Relaxed structures: AuLa on amorphous SiO2

The learned potential PET-MAD made the oxide and the electrode by melting and quenching. DFT then relaxed the atoms toward forces of 0.1 eV/Å.

A periodic stack of oxide and electrode (Au23La22O68Si34), relaxed in r2SCAN:
147
Lattice="10.5 0 0 0 10.5 0 0 0 26.0984" pbc="T T T"
O 1.521 3.252 0.102
Si 2.094 7.409 0.139
O 1.711 5.84 0.322
O 6.25 8.016 0.304
O 8.673 9.188 0.438
O 8.243 3.398 0.491
Si 4.817 8.778 0.49
Si 2.727 2.596 0.926
O 6.304 1.677 1.102
Si 7.605 8.23 1.164
O 1.601 8.326 1.376
Si 7.677 2.365 1.633
O 8.347 6.82 1.569
O 2.144 1.301 1.699
O 8.781 1.201 1.95
O 3.316 3.606 2.039
O 4.551 9.019 2.079
O 7.108 8.799 2.606
O 10.332 9.512 2.774
Si 1.318 8.793 2.906
Si 9.592 0.424 3.134
O 7.315 3.108 3.062
Si 8.492 6.454 3.123
Si 5.642 9.197 3.244
Si 1.847 1.103 3.27
O 0.298 1.396 3.627
O 9.413 5.143 3.594
O 2.195 10.036 3.567
O 5.939 0.23 3.729
Si 3.404 3.587 3.652
O 1.694 7.482 3.793
O 7.068 6.282 3.901
O 4.929 3.407 4.101
O 2.746 4.966 4.125
O 9.411 7.439 4.117
O 2.672 2.189 4.169
O 8.584 0.213 4.374
Si 6.468 3.207 4.454
O 5.153 8.417 4.547
Si 2.212 6.328 4.85
Si 7.07 0.373 4.888
Si 9.851 6.045 4.924
O 6.837 1.905 5.408
Si 7.129 5.947 5.515
O 6.794 4.359 5.566
O 0.785 5.837 5.554
O 3.206 6.804 5.961
O 6.891 9.677 5.981
O 8.691 5.994 6.074
Si 5.493 8.602 6.184
O 6.306 7.04 6.364
La 2.184 0.975 7.076
La 8.906 8.798 7.403
La 7.184 2.537 8.085
Au 4.096 2.961 8.135
La 3.969 6.66 8.079
Au 10.039 1.014 8.275
La 0.664 4.052 8.731
La 4.8 10.33 9.195
Au 6.02 4.952 9.413
Au 9.91 6.826 9.364
Au 7.706 10.228 9.641
Au 2.057 1.51 10.117
Au 8.547 4.375 10.266
Au 2.021 6.23 10.408
La 1.038 9.169 10.412
La 7.271 7.456 10.898
Au 4.158 8.007 11.027
La 3.777 3.854 11.083
La 9.469 1.622 11.262
Au 6.257 1.677 11.34
La 0.043 5.224 12.514
Au 1.516 2.485 12.832
Au 9.62 8.738 12.763
La 3.943 0.565 12.978
La 6.871 4.167 13.074
Au 1.978 7.856 13.06
Au 2.8 5.142 13.78
Au 7.754 7.082 14.03
La 7.603 0.14 14.246
La 4.823 7.409 14.19
Au 9.396 2.912 14.264
La 0.892 10.392 14.415
Au 5.056 4.469 15.548
La 10.441 6.731 15.649
Au 4.945 1.355 15.758
La 2.253 3.057 15.83
Au 2.906 6.512 16.43
Au 6.059 9.256 16.451
Au 9.939 1.339 16.678
La 7.503 3.218 16.726
Au 10.357 4.175 17.375
La 3.149 9.539 17.413
La 8.767 9.379 17.794
La 5.602 6.553 17.859
Au 8.579 6.247 17.977
O 2.883 0.079 19.38
O 7.649 0.409 20.117
Si 4.468 8.646 20.137
O 4.671 4.655 20.25
O 2.927 2.554 20.297
O 9.714 9.307 20.297
O 5.544 2.232 20.504
O 5.4 7.17 20.511
Si 2.623 0.988 20.641
O 5.386 10.027 20.564
Si 6.239 0.842 20.897
Si 4.281 3.199 20.896
O 1.079 0.737 21.112
Si 8.369 9.86 21.138
Si 5.065 5.829 21.335
Si 0.165 10.004 21.502
O 3.557 8.636 21.564
O 7.384 8.736 21.733
O 3.535 0.698 21.992
O 6.31 5.205 22.235
O 9.322 0.08 22.256
O 3.777 5.954 22.342
O 6.908 1.096 22.399
O 0.8 8.855 22.431
O 4.01 3.406 22.497
Si 3.815 9.753 22.705
Si 6.665 8.61 23.21
O 5.339 9.568 23.312
Si 3.658 4.715 23.404
O 6.098 7.198 23.681
Si 6.274 5.605 23.834
Si 7.361 1.667 23.858
O 8.264 3.018 23.885
O 2.708 9.719 23.927
Si 1.217 9.073 23.988
O 2.204 4.669 24.109
O 7.97 8.828 24.136
O 4.903 4.951 24.454
O 5.948 1.885 24.606
O 10.49 9.877 24.713
O 7.554 5.273 24.768
O 1.333 7.718 24.84
O 8.217 0.725 24.867
Si 8.898 9.784 25.034
Si 8.585 4.053 25.115
O 10.128 4.602 25.086
Si 1.23 4.633 25.42
Si 5.295 1.346 25.97
O 3.911 2.158 26.05
O 3.67 7.787 26.034
O 4.947 10.26 25.954

A periodic stack of oxide and electrode (Au23La22O68Si34), relaxed in r2SCAN:
147
Lattice="10.5 0 0 0 10.5 0 0 0 27.0883" pbc="T T T"
O 3.55 0.257 0.021
O 1.252 6.198 0.319
O 2.663 3.983 0.602
O 5.153 8.787 0.859
Si 6.629 8.182 1.054
O 7.786 9.309 1.193
Si 4.148 9.968 1.276
O 10.014 7.923 1.383
Si 0.5 6.672 1.692
O 10.008 0.097 1.758
O 1.669 1.726 1.823
Si 2.514 3.131 1.985
O 2.915 9.245 2.029
Si 9.204 9.21 1.959
O 5.004 0.45 2.221
O 10.164 5.391 2.252
O 6.59 7.283 2.412
Si 0.255 1.301 2.534
O 3.968 2.812 2.567
O 9.944 2.712 2.678
O 1.527 7.192 2.848
O 1.7 4.005 3.081
Si 0.085 4.129 3.195
O 4.102 7.129 3.227
Si 2.811 8.114 3.189
Si 4.724 1.594 3.325
O 8.846 9.017 3.525
Si 5.624 7.384 3.725
O 6.12 2.17 3.861
O 0.486 0.703 4.036
O 7.65 4.347 4.305
O 3.767 0.944 4.461
O 5.657 8.777 4.618
O 2.707 8.937 4.582
O 10.186 4.405 4.737
O 9.165 6.713 4.737
Si 9.047 8.3 4.939
Si 6.812 3.104 4.986
O 6.179 6.529 5.014
Si 8.785 5.165 5.145
Si 3.275 10.233 5.416
Si 0.395 0.131 5.528
O 10.288 9.113 5.637
O 7.924 2.198 5.767
Si 6.204 7.923 6.016
O 7.827 8.5 6.014
O 5.753 3.64 6.06
O 1.878 0.237 6.193
O 10.086 1.09 6.563
O 4.242 9.932 6.63
O 8.496 5.083 6.732
Si 8.467 1.419 7.106
Au 2.523 4.353 7.501
La 6.349 4.29 8.03
La 10.136 5.192 8.381
Au 5.76 7.308 8.425
La 8.277 9.21 8.406
La 1.095 1.821 8.5
La 3.814 9.525 8.743
Au 1.202 7.731 8.969
Au 3.971 2.355 9.206
Au 8.722 2.484 9.318
Au 6.308 0.9 9.569
Au 7.988 6.587 10.07
La 2.981 5.254 10.255
Au 0.171 10.152 10.333
Au 0.441 4.072 11.396
La 0.044 7.483 11.637
La 5.607 7.449 11.781
Au 2.902 9.171 11.828
La 8.08 0.335 11.906
La 7.971 4.222 11.931
La 4.569 1.38 12.027
Au 4.511 4.571 12.741
La 0.967 1.273 12.818
Au 6.561 9.287 14.06
Au 9.37 3.366 14.442
La 1.671 5.017 14.392
Au 0.477 8.559 14.499
Au 3.209 2.353 14.652
La 3.558 9.002 14.843
Au 5.483 6.331 14.863
La 6.168 3.249 15.008
La 8.427 6.896 15.075
La 8.804 0.418 15.508
Au 1.282 0.494 15.896
Au 5.552 0.489 16.093
Au 2.233 5.106 17.285
La 9.436 3.751 17.506
La 0.876 8.182 17.567
La 3.268 1.97 17.671
Au 3.946 8.931 17.823
Au 6.289 2.863 17.917
La 5.308 5.989 17.923
Au 8.427 6.934 17.931
Au 9.825 0.553 18.15
La 6.883 9.96 18.718
O 0.025 3.401 19.789
O 2.393 2.271 20.367
Si 4.134 2.364 20.576
O 5.909 5.728 20.712
Si 0.858 2.303 20.82
O 6.173 9.927 20.775
O 10.407 8.506 20.937
O 0.24 0.806 20.971
Si 10.089 4.34 21.118
O 8.467 4.392 21.075
O 0.116 5.86 21.35
O 4.312 3.745 21.5
Si 7.379 5.535 21.504
O 8.231 6.913 21.57
O 4.37 1.215 21.724
Si 9.831 7.22 21.793
Si 0.145 9.913 21.809
Si 5.277 10.403 22
O 0.412 3.292 22.076
Si 5.094 5.005 22.061
O 4.199 9.235 22.427
O 1.536 9.708 22.597
O 9.289 9.945 22.73
O 6.575 4.928 22.809
O 4.07 5.783 23.02
O 6.252 0.285 23.255
O 10.001 7.603 23.38
Si 2.884 9.233 23.37
O 2.684 7.743 23.981
Si 9.095 8.859 23.961
O 10.37 1.793 24.299
O 7.665 8.153 24.259
Si 3.738 6.583 24.4
O 3.133 10.238 24.586
Si 6.295 0.58 24.834
O 5.144 7.259 24.86
O 7.765 1.214 25.212
O 9.556 9.788 25.23
Si 9.369 0.932 25.331
O 5.003 1.48 25.284
Si 6.442 8.091 25.345
O 3.045 5.625 25.534
Si 3.515 0.883 25.637
O 2.311 1.962 25.574
Si 0.757 2.423 25.573
O 6.099 9.658 25.598
O 0.864 4.036 25.804
O 10.19 1.636 26.6
Si 1.968 4.977 26.595
O 6.931 7.41 26.741

A periodic stack of oxide and electrode (Au23La22O68Si34), relaxed in r2SCAN:
147
Lattice="10.5 0 0 0 10.5 0 0 0 27.1301" pbc="T T T"
Si 2.411 5.138 0.033
O 0.198 1.76 0.32
O 0.856 5.267 0.519
Si 1.117 9.278 0.469
Si 10.303 6.513 0.562
O 0.696 7.804 0.891
O 3.261 4.268 1.123
Si 3.321 2.636 1.23
O 5.715 8.099 1.343
O 9.152 6.542 1.685
O 1.12 10.26 1.749
Si 0.687 1.327 1.822
O 4.625 1.981 1.918
O 2.024 2.186 2.105
O 6.344 10.449 2.475
Si 6.137 8.834 2.727
O 10.018 1.496 2.937
Si 5.526 1.248 3.041
Si 8.734 6.987 3.184
O 7.567 8.144 3.194
O 6.479 2.411 3.656
O 4.852 8.712 3.74
O 8.131 5.61 3.788
O 10.084 7.299 4.068
O 4.665 0.685 4.3
Si 9.772 1.922 4.497
O 9.819 3.556 4.474
O 3.704 4.119 4.72
Si 8.791 4.71 4.941
Si 4.233 9.727 4.903
O 8.292 1.608 5.215
Si 6.913 2.585 5.215
O 1.61 5.769 5.221
O 0.486 1.251 5.321
O 2.638 9.98 5.258
Si 0.277 6.72 5.466
Si 3.139 5.392 5.636
O 7.504 4.041 5.662
O 4.029 6.719 5.775
Si 3.939 3.096 6.016
O 9.556 5.686 5.998
Si 1.819 0.659 6.103
O 5.494 2.551 6.066
O 2.891 1.9 6.194
O 4.956 9.191 6.267
O 0.584 7.821 6.535
Si 5.096 7.542 6.845
O 3.407 4.385 7.011
O 1.266 0.215 7.551
La 7.79 6.014 8.142
Au 7.045 2.68 8.595
La 1.15 8.484 8.585
La 9.809 1.472 8.827
Au 4.137 7.6 9.104
La 5.974 10.043 9.063
Au 10.429 4.703 9.378
La 3.092 4.801 9.531
Au 8.775 8.892 9.507
Au 4.422 2.126 9.752
Au 6.272 6.083 10.71
La 2.062 1.156 11.431
La 6.779 3.181 11.432
Au 9.858 2.843 11.62
La 9.326 6.426 11.582
Au 6.897 8.634 11.84
Au 4.915 0.552 12.167
La 3.99 8.013 12.194
Au 1.005 8.603 12.417
Au 1.658 4.185 12.473
Au 4.369 4.97 12.495
La 9.078 10.433 12.534
Au 8.699 7.686 14.247
La 3.77 2.81 14.386
La 9.637 3.207 14.743
La 6.082 10.007 14.724
La 1.216 6.349 14.782
La 6.18 5.746 15.124
La 1.429 10.263 15.098
Au 3.922 7.988 15.429
Au 6.578 2.563 15.731
Au 8.948 0.53 15.773
Au 1.644 2.796 16.565
Au 8.83 5.253 16.76
Au 3.389 5.507 16.862
La 8.935 8.373 17.31
Au 3.509 10.476 17.274
Au 1.609 8.104 17.363
Au 6.441 10.283 17.656
La 4.401 2.844 18.049
Au 6.36 5.462 18.089
La 0.818 5.08 18.37
La 8.032 2.533 18.528
La 4.648 7.912 18.505
La 0.868 0.697 18.67
Si 8.536 10.189 19.598
O 5.898 2.356 19.912
O 10.04 2.834 19.867
O 10.197 10.011 20.516
O 7.793 0.796 20.724
O 0.035 7.315 20.953
O 5.24 0.011 21.115
Si 6.273 1.307 21.069
O 0.679 4.735 21.13
Si 10.235 3.357 21.355
Si 10.301 8.824 21.595
Si 0.616 6.153 21.936
O 8.95 3.907 22.243
O 0.472 2.277 22.338
O 3.686 8.671 22.259
O 8.878 8.787 22.328
O 2.093 6.603 22.412
Si 4.928 9.678 22.476
O 6.208 1.925 22.612
O 1.066 9.008 22.627
O 6.245 8.803 22.833
Si 2.368 8.096 23.009
O 10.137 5.995 23.216
Si 7.747 8.86 23.44
O 4.531 0.243 23.639
Si 9.308 4.664 23.663
Si 5.369 1.613 23.977
Si 0.538 2.318 23.969
O 7.914 10.22 24.281
O 2.062 2.193 24.417
O 7.962 7.625 24.417
O 4.464 2.867 24.457
O 10.339 3.701 24.454
O 2.572 7.97 24.597
O 8.1 5.082 24.651
O 10.287 1.144 24.758
O 6.188 1.281 25.334
Si 3.132 2.892 25.383
Si 8.121 6.481 25.509
Si 7.319 0.207 25.704
O 2.594 4.377 25.734
O 4.808 8.157 25.94
Si 3.223 7.973 26.077
Si 10.003 0.829 26.314
O 9.55 6.56 26.262
O 0.01 9.809 26.541
O 8.427 0.984 26.564
O 6.919 6.709 26.57
O 6.922 9.42 26.581
O 3.294 2.109 26.806
O 2.996 6.612 26.912
Si 6.096 8.077 26.908
O 2.581 9.203 26.913

A periodic stack of oxide and electrode (Au23La22O68Si34), relaxed in r2SCAN:
147
Lattice="10.5 0 0 0 10.5 0 0 0 26.2319" pbc="T T T"
Si 7.522 3.185 0.11
O 6.211 4.127 0.195
O 0.206 2.015 0.581
O 8.817 3.936 0.712
Si 4.774 4.641 0.722
O 8.348 8.29 0.697
O 2.764 1.508 1.011
O 7.306 1.847 1.011
O 0.825 4.535 1.085
Si 10.21 3.381 1.298
O 4.825 6.102 1.44
Si 3.725 7.309 1.434
O 2.253 6.688 1.598
O 4.165 3.587 1.769
O 10.133 6.792 1.838
Si 0.946 5.873 2.001
O 5.071 1.117 2.134
Si 3.755 2.065 2.149
Si 9.233 8.113 2.05
Si 6.612 1.485 2.428
O 10.191 9.338 2.519
O 3.942 8.379 2.608
O 10.029 3.173 2.907
O 7.405 0.29 3.212
O 8.127 7.957 3.214
O 6.612 2.77 3.451
O 1 5.296 3.519
O 3.062 2.072 3.582
O 7.431 5.443 3.707
O 0.96 0.622 4.029
Si 0.208 9.701 4.042
Si 0.19 4.026 4.116
Si 7.196 7.017 4.091
O 5.734 7.566 4.239
Si 4.335 8.396 4.198
O 4.579 9.936 4.642
Si 1.979 1.693 4.734
O 1.013 8.484 4.66
Si 7.97 0.168 4.751
O 9.33 9.85 4.945
O 1.152 3.113 5.021
Si 6.784 2.582 5.052
O 9.578 4.597 5.163
Si 8.058 5.121 5.21
O 3.333 7.674 5.197
O 8.144 1.7 5.281
O 7.881 6.727 5.619
O 5.568 1.72 5.666
O 7.084 3.975 5.847
O 6.893 9.951 5.751
Si 5.337 0.102 5.921
Si 1.788 7.612 5.917
O 2.598 1.235 6.095
O 4.736 10.312 7.35
La 1.252 5.013 7.398
La 8.617 8.314 7.523
Au 1.328 8.829 8.034
La 2.807 1.325 8.348
Au 4.176 4.165 8.28
La 7.593 3.093 8.59
Au 6.293 6.063 8.658
La 4.592 8.587 8.95
Au 9.235 5.801 9.031
Au 0.015 2.878 9.152
Au 7.116 0.065 9.866
La 10.066 0.154 10.394
La 1.323 7.216 10.505
Au 1.939 4.176 10.706
Au 2.596 9.997 10.938
La 4.836 4.588 11.106
La 7.508 7.751 11.066
Au 7.048 2.547 11.476
La 9.611 4.49 11.869
Au 4.353 7.664 11.988
La 5.273 0.102 12.549
Au 0.896 1.909 12.52
Au 9.989 7.304 12.972
La 2.449 5.888 13.759
Au 7.969 9.242 13.872
Au 5.637 3.447 14.039
La 1.111 9.658 13.975
La 8.523 1.733 14.053
La 6.467 6.557 14.163
Au 0.123 3.954 14.716
Au 4.087 8.663 14.75
La 2.923 2.5 14.853
Au 7.863 4.148 15.952
La 9.777 6.788 16.018
Au 9.495 10.377 16.298
La 6.396 9.775 16.459
Au 2.001 5.074 16.687
Au 1.686 0.574 16.767
La 4.974 4.79 17.037
Au 7.026 6.898 17.12
La 2.59 8.223 17.356
La 10.282 2.925 17.49
Au 0.842 6.166 18.932
Au 4.981 7.516 18.872
O 5.237 3.355 19.109
O 7.746 2.39 19.878
O 2.79 2.069 19.987
O 10.447 2.363 20.209
Si 4.042 3.058 20.31
Si 6.409 3.221 20.31
O 1.168 0.109 20.729
Si 1.409 1.712 20.753
Si 8.966 1.889 20.836
O 3.516 4.454 20.813
O 6.796 4.659 20.933
O 9.051 0.291 20.978
O 8.921 6.175 21.047
La 3.131 6.554 21.029
Si 10.425 6.835 21.028
O 5.283 2.467 21.261
O 10.149 8.447 21.346
Si 10.367 9.996 21.517
Si 7.657 5.674 21.862
O 1.53 2.223 22.28
O 8.627 2.501 22.279
O 6.765 6.958 22.358
O 0.509 6.401 22.598
O 0.126 10.453 23.065
O 8.104 4.887 23.216
O 2.417 4.385 23.34
Si 1.379 3.159 23.566
Si 8.753 3.453 23.573
Si 6.468 7.793 23.7
O 5.043 8.662 23.659
O 10.344 3.596 23.853
O 3.488 6.633 23.855
Si 0.488 6.921 24.128
O 1.235 8.372 24.163
O 7.628 8.72 24.29
Si 0.581 9.815 24.471
Si 2.762 5.352 24.575
O 7.917 2.821 24.808
O 9.539 7.093 24.828
Si 4.441 7.601 24.767
O 1.96 2.559 24.937
O 5.892 6.827 24.916
O 1.348 5.935 25.09
O 1.596 0.126 25.397
Si 8.779 8.421 25.384
O 9.756 9.687 25.369
O 3.738 4.778 25.699
Si 1.617 1.552 26.142
O 3.805 8.016 26.18

A periodic stack of oxide and electrode (Au23La22O68Si34), relaxed in r2SCAN:
147
Lattice="10.5 0 0 0 10.5 0 0 0 26.7854" pbc="T T T"
O 1.464 1.484 0.089
Si 0.512 2.818 0.239
O 4.686 8.06 0.433
O 1.059 4.291 0.582
O 0.996 9.417 0.649
O 7.358 9.833 0.574
Si 5.697 4.903 1.045
O 0.526 6.835 1.157
O 7.012 5.912 1.254
O 9.871 2.497 1.379
O 4.323 5.672 1.406
Si 1.212 8.191 1.712
Si 4.218 7.272 1.757
O 2.731 7.798 2.05
Si 7.725 9.82 2.159
O 6.226 3.937 2.285
O 9.25 10.351 2.33
Si 7.399 5.06 2.62
O 8.899 4.52 2.728
Si 9.76 3.178 2.847
O 7.615 8.337 2.785
O 6.768 0.291 3.051
O 5.118 7.576 3.054
O 0.574 8.692 3.123
O 1.131 0.809 3.179
O 0.804 3.451 3.286
Si 10.466 10.162 3.375
Si 6.583 7.532 3.767
O 7.089 5.977 3.895
Si 1.555 2.182 3.954
O 3.104 2.494 4.039
O 9.139 2.27 4.069
Si 6.14 0.587 4.511
O 5.611 2.134 4.589
O 4.881 10.13 4.832
O 9.915 10.405 4.906
O 6.627 8.088 5.245
Si 4.184 2.458 5.264
Si 9.784 1.48 5.36
O 0.858 2.035 5.465
O 7.222 0.501 5.757
O 4.104 3.739 6.223
O 3.65 1.261 6.28
Si 4.077 10.049 6.335
O 9.129 1.751 6.793
Si 7.427 1.583 7.136
Au 10.072 6.805 7.053
La 7.585 8.75 7.072
La 2.166 2.558 7.721
La 5.759 4.394 7.749
La 2.295 8.031 7.794
O 7.517 0.439 8.39
Au 1.863 5.255 9.115
Au 6.288 7.152 9.22
La 5.126 10.299 9.507
Au 1.552 0.308 9.647
La 9.418 6.096 9.812
Au 4.455 2.829 9.853
La 9.005 1.091 10.283
Au 1.55 7.767 10.644
Au 6.773 4.696 10.857
La 4.086 6.234 11.135
La 1.78 3.167 11.286
Au 9.865 8.886 11.941
Au 9.204 3.759 11.993
La 7.172 7.942 12.22
Au 5.022 9.914 12.577
La 2.074 10.112 12.566
La 5.526 2.477 12.702
Au 8.057 0.532 13.098
La 0.533 6.157 13.198
Au 3.196 4.524 13.68
La 7.243 5.22 14.211
La 3.959 7.462 14.475
Au 2.828 1.726 14.571
La 10.353 2.542 14.757
La 9.36 8.856 15.169
La 5.97 0.3 15.54
Au 1.907 9.532 15.565
Au 5.083 3.232 15.677
Au 9.709 5.466 15.897
Au 6.668 7.712 16.072
Au 2.162 4.127 16.385
Au 4.554 5.777 16.85
Au 8.713 0.987 16.899
La 1.54 6.978 17.425
Au 4.267 8.943 17.367
La 7.434 3.602 17.54
La 2.616 1.21 17.695
Au 0.01 9.617 17.907
Au 5.664 1.094 18.324
La 7.702 9.094 19.058
O 9.022 4.099 19.451
O 0.9 5.544 19.621
O 1.149 2.772 19.659
Si 0.167 4.075 19.862
O 2.074 0.378 20.509
O 2.068 7.898 20.576
O 8.503 7.951 20.867
Si 1.326 1.797 21.031
Si 1.476 6.4 20.971
Si 9.523 10.427 21.04
Si 8.58 4.167 21.121
Si 1.747 9.4 21.288
O 7.285 3.243 21.392
O 2.644 5.362 21.445
O 10.372 1.34 21.495
O 10.181 3.944 21.453
O 8.194 5.593 21.688
O 0.195 9.379 21.669
O 0.179 6.595 21.874
O 2.22 2.733 22.037
Si 9.072 6.956 21.969
O 4.659 3.58 22.117
O 8.245 10.371 22.136
Si 3.114 4.075 22.364
Si 6.139 3.056 22.582
O 2.65 9.551 22.627
O 6.269 1.479 22.974
Si 7.668 0.705 23.363
O 8.88 7.212 23.56
O 8.797 1.823 23.752
O 6.529 3.936 23.864
O 2.909 4.718 23.857
O 2.172 7.412 23.96
Si 2.483 9.021 24.147
Si 2.955 6.141 24.652
O 7.516 10.374 24.746
O 4.488 6.604 24.895
O 1.396 9.94 24.943
O 3.873 9.15 24.965
Si 8.935 6.71 25.095
Si 9.129 1.991 25.315
O 6.369 8.277 25.331
Si 7.032 4.135 25.38
O 7.862 5.522 25.374
O 10.359 3.01 25.548
O 10.337 6.026 25.556
Si 4.838 8.02 25.619
O 7.833 2.804 25.914
O 8.787 8.118 25.926
Si 7.57 9.202 25.874
O 9.73 0.579 25.989
O 2.347 6.055 26.137
Si 0.781 0.079 26.317
O 5.733 4.262 26.36
Si 0.886 5.788 26.759

A periodic stack of oxide and electrode (Au23La22O68Si34), relaxed in r2SCAN:
147
Lattice="10.5 0 0 0 10.5 0 0 0 24.7463" pbc="T T T"
Si 6.272 5.019 0.39
Si 3.569 6.213 0.547
O 5.123 9.779 0.504
O 8.792 2.908 0.572
O 2.697 4.836 0.637
O 7.658 10.133 0.731
Si 3.812 0.238 0.768
O 0.359 5.802 1.002
O 5.074 5.883 0.956
Si 0.023 7.385 1.042
O 2.581 9.758 1.112
O 8.903 7.45 1.175
O 0.714 3.106 1.331
Si 1.332 4.613 1.498
O 7.484 5.096 1.452
O 3.058 7.224 1.673
Si 9.757 2.506 1.835
O 9.578 0.873 2.035
O 3.891 1.302 1.988
Si 8.093 6.417 2.133
Si 8.061 0.245 2.19
O 0.789 8.223 2.216
Si 2.387 8.585 2.204
O 7.169 1.538 2.594
O 5.282 3.386 2.843
O 6.88 7.221 2.823
O 1.579 4.82 3.08
O 9.37 3.212 3.21
O 9.186 5.997 3.221
Si 4.16 2.255 3.258
O 7.815 9.629 3.374
Si 6.461 2.544 3.648
O 3.143 9.08 3.551
O 2.873 2.802 4.031
Si 7.082 8.298 4.002
O 5.242 1.559 4.346
Si 1.764 3.94 4.417
O 7.348 3.401 4.646
O 5.602 8.528 4.625
Si 9.415 6.385 4.761
Si 9.21 3.19 4.893
O 0.414 6.975 4.925
Si 3.949 8.639 4.922
O 8.254 7.618 5.038
O 0.495 3.177 5.063
O 3.154 7.286 5.354
O 9.163 4.949 5.516
O 2.091 5.002 5.613
Si 1.739 6.636 5.968
O 3.853 9.695 6.127
La 5.444 0.83 6.856
Au 8.57 1.708 6.89
La 9.368 9.283 6.919
Au 4.451 3.751 7.24
La 7.423 4.407 7.35
La 0.642 3.891 7.604
Au 0.506 7.012 8.037
Au 2.579 1.58 8.274
Au 6.715 8.762 8.399
La 2.943 8.918 8.409
Au 2.955 5.819 8.773
Au 5.711 6.016 8.985
Au 4.683 0.382 9.941
Au 0.005 9.205 9.94
La 7.828 0.714 9.963
La 8.674 6.855 9.979
La 4.151 3.507 10.182
Au 9.973 4.106 10.662
La 0.988 1.396 10.845
La 5.333 7.89 11.134
La 1.673 6.267 11.491
Au 2.62 9.256 11.681
La 7.172 4.273 12.038
La 4.822 0.869 12.958
Au 8.075 1.367 12.987
Au 4.136 4.749 12.967
La 10.075 9.432 13.132
Au 6.876 8.976 13.354
Au 1.783 1.082 13.833
La 10.364 3.364 13.91
La 3.855 7.57 14.3
Au 0.787 6.694 14.429
Au 6.086 3.096 14.622
La 8.036 6.677 15.033
Au 9.659 0.752 15.62
La 3.335 3.344 15.632
Au 3.504 0.027 15.715
La 6.545 0.022 16.124
Au 5.444 5.676 16.356
Au 10.136 5.394 16.703
La 1.214 8.708 16.727
La 7.939 3.264 16.902
Au 8.755 8.824 17.134
Au 4.35 8.317 17.197
O 6.979 1.26 18.128
Si 6.101 8.526 18.795
O 9.181 2.013 19.16
O 1.53 2.009 19.422
O 6.559 6.982 19.466
La 9.088 7.058 19.47
Si 7.605 1.593 19.552
O 4.245 2.631 19.668
O 6.895 3.033 19.947
Si 0.012 2.072 20.067
O 0.976 5.848 20.203
O 5.889 9.323 20.272
Si 2.844 2.254 20.391
Si 5.43 3.36 20.54
O 5.228 4.959 20.524
Si 6.146 6.239 20.846
O 7.535 0.673 20.876
O 10.393 3.508 20.873
O 8.328 8.627 20.925
O 10.445 0.827 21.075
O 2.457 3.614 21.209
Si 1.117 4.493 21.215
O 2.901 7.325 21.336
Si 7.138 9.623 21.295
O 3.114 1.032 21.401
O 7.635 5.735 21.399
Si 1.421 6.792 21.51
O 0.358 7.973 21.729
O 5.402 7.187 21.923
O 5.271 2.855 22.078
O 1.246 5.495 22.514
Si 3.982 7.714 22.485
Si 10.494 0.591 22.665
O 3.823 9.312 22.678
Si 2.994 0.201 22.781
O 7.704 2.839 22.901
O 6.735 9.522 22.918
Si 8.186 5.809 22.951
O 1.424 10.47 23.034
Si 9.971 8.336 23.076
O 9.498 9.887 23.087
O 8.803 7.256 23.17
O 10.197 2.031 23.344
O 9.293 4.677 23.345
Si 6.18 2.64 23.392
Si 9.049 3.107 23.743
O 6.843 5.724 23.802
O 3.571 6.919 23.831
O 6.119 1.206 24.026
O 3.484 0.995 24.107
O 0.422 8.055 24.362
Si 6.457 10.196 24.378
O 5.766 3.586 24.632
